Relaxed surfaces of SeGe (P63mc)

Miller indices refer to the conventional cell with roughly a = 3.8 Å, c = 15.5 Å. A slab's termination, or an adsorbate's site, needn't be the most stable one. Unless it was free, the lattice is the bulk crystal's, which may come from another functional.

A (0001) slab (4 Ge and 4 Se atoms), relaxed in r2SCAN+rVV10 with the first 4 atoms held:
8
Lattice="3.7533 0 0 -1.8767 3.2505 0 0 0 26.2906" pbc="T T F"
Ge 0 0 10.228
Se 0 2.167 11.565
Se 1.877 1.083 14.725
Ge 0 2.167 16.064
Se 0 2.167 6.97
Ge 1.877 1.083 8.305
Ge 0 0 17.991
Se 1.877 1.083 19.326

A (10-10) slab (16 Ge and 16 Se atoms), relaxed in r2SCAN+rVV10:
32
Lattice="3.7533 0 0 0 15.5507 0 0 0 26.9019" pbc="T T F"
Ge 0 3.111 7.226
Se 1.877 15.526 7.993
Se 1.877 4.569 8.111
Ge 1.877 9.263 8.299
Ge 0 1.18 8.957
Se 0 12.416 9.03
Se 0 7.819 9.209
Ge 1.877 11.22 10.003
Ge 1.877 3.352 10.312
Se 0 0.085 11.225
Se 0 4.685 11.405
Ge 0 9.083 11.376
Ge 1.877 1.385 12.332
Se 1.877 12.358 12.26
Se 1.877 7.759 12.482
Ge 0 11.075 13.394
Ge 0 3.3 13.508
Se 1.877 15.534 14.42
Se 1.877 4.583 14.642
Ge 1.877 9.161 14.57
Ge 0 1.308 15.526
Se 0 12.461 15.497
Se 0 7.86 15.677
Ge 1.877 11.127 16.589
Ge 1.877 3.444 16.899
Se 0 0.044 17.693
Se 0 4.641 17.872
Ge 0 8.955 17.945
Ge 1.877 1.488 18.603
Se 1.877 12.344 18.791
Se 1.877 7.751 18.909
Ge 0 10.886 19.676

A (1 1 -2 10) slab (36 Ge and 36 Se atoms), relaxed in r2SCAN+rVV10 with the first 32 atoms held:
72
Lattice="6.501 0 0 0 24.3724 0 0 0 27.0329" pbc="T T F"
Ge 2.167 0.043 11.573
Ge 1.083 12.229 11.573
Se 4.334 5.024 11.701
Se 2.167 9.93 11.74
Se 5.417 17.21 11.701
Se 1.083 22.116 11.74
Ge 3.25 2.725 11.869
Ge 0 14.911 11.869
Ge 4.334 10.784 12.77
Ge 5.417 22.97 12.77
Se 1.083 3.578 12.899
Se 5.417 8.485 12.937
Se 2.167 15.765 12.899
Se 4.334 20.671 12.937
Ge 0 1.28 13.066
Ge 3.25 13.466 13.066
Ge 1.083 9.339 13.968
Ge 2.167 21.525 13.968
Se 4.334 2.133 14.096
Se 2.167 7.04 14.134
Se 5.417 14.32 14.096
Se 1.083 19.226 14.134
Ge 0 12.021 14.264
Ge 3.25 24.207 14.264
Ge 4.334 7.894 15.165
Ge 5.417 20.08 15.165
Se 1.083 0.688 15.293
Se 5.417 5.595 15.332
Se 2.167 12.875 15.293
Se 4.334 17.781 15.332
Ge 3.25 10.576 15.461
Ge 0 22.762 15.461
Se 1.222 3.487 6.984
Se 2.029 15.673 6.984
Se 4.458 2.072 8.158
Ge 5.769 4.281 8.157
Se 5.293 14.258 8.158
Ge 3.982 16.467 8.157
Ge 2.293 2.937 9.042
Ge 0.957 15.123 9.042
Se 1.159 0.667 9.357
Se 2.091 12.854 9.357
Ge 3.031 5.442 9.533
Ge 0.22 17.628 9.533
Ge 5.471 1.467 10.381
Ge 4.281 13.654 10.381
Se 1.052 6.438 10.511
Se 2.198 18.625 10.511
Se 5.398 11.366 10.551
Se 4.354 23.552 10.551
Ge 6.495 4.298 10.709
Ge 3.256 16.484 10.709
Ge 1.078 6.322 16.322
Ge 2.173 18.508 16.322
Se 2.142 4.181 16.489
Se 5.437 11.439 16.484
Se 1.109 16.367 16.489
Se 4.314 23.626 16.484
Ge 0.05 9.15 16.654
Ge 3.2 21.336 16.654
Ge 4.111 5.173 17.494
Ge 5.641 17.359 17.494
Se 2.243 9.949 17.678
Se 1.008 22.135 17.678
Ge 3.375 7.679 17.989
Ge 6.377 19.866 17.989
Ge 0.351 6.332 18.872
Se 5.54 8.54 18.876
Ge 2.9 18.518 18.872
Se 4.211 20.726 18.876
Se 2.303 7.125 20.047
Se 0.948 19.311 20.047

A (10-11) slab (16 Ge and 16 Se atoms), relaxed in r2SCAN+rVV10 with the first 12 atoms held:
32
Lattice="3.7533 0 0 1.8767 15.8868 0 0 0 26.0966" pbc="T T F"
Se 1.877 6.514 10.918
Ge 3.753 1.89 11.059
Se 3.753 14.347 11.449
Se 1.877 11.032 11.863
Se 1.877 2.978 12.393
Ge 3.753 9.501 12.65
Ge 1.877 15.436 12.783
Ge 1.877 7.381 13.313
Se 3.753 5.849 14.1
Ge 1.877 1.225 14.24
Se 1.877 13.682 14.63
Se 3.753 10.367 15.044
Ge 1.877 8.967 7.263
Se 3.753 7.34 7.786
Ge 1.877 2.192 8.034
Se 1.877 14.911 8.234
Se 3.753 11.806 8.691
Se 3.753 3.496 9.148
Ge 1.877 10.436 9.398
Ge 3.753 15.882 9.438
Ge 3.753 8.062 10.183
Se 3.753 2.285 15.588
Ge 1.877 8.82 15.778
Ge 3.753 14.802 15.92
Ge 3.753 6.451 16.555
Se 1.877 5.065 17.238
Ge 3.753 0.746 17.599
Se 3.753 13.152 17.81
Se 1.877 9.533 18.181
Ge 3.753 7.907 18.704
Se 1.877 1.694 18.819
Ge 1.877 14.417 18.96
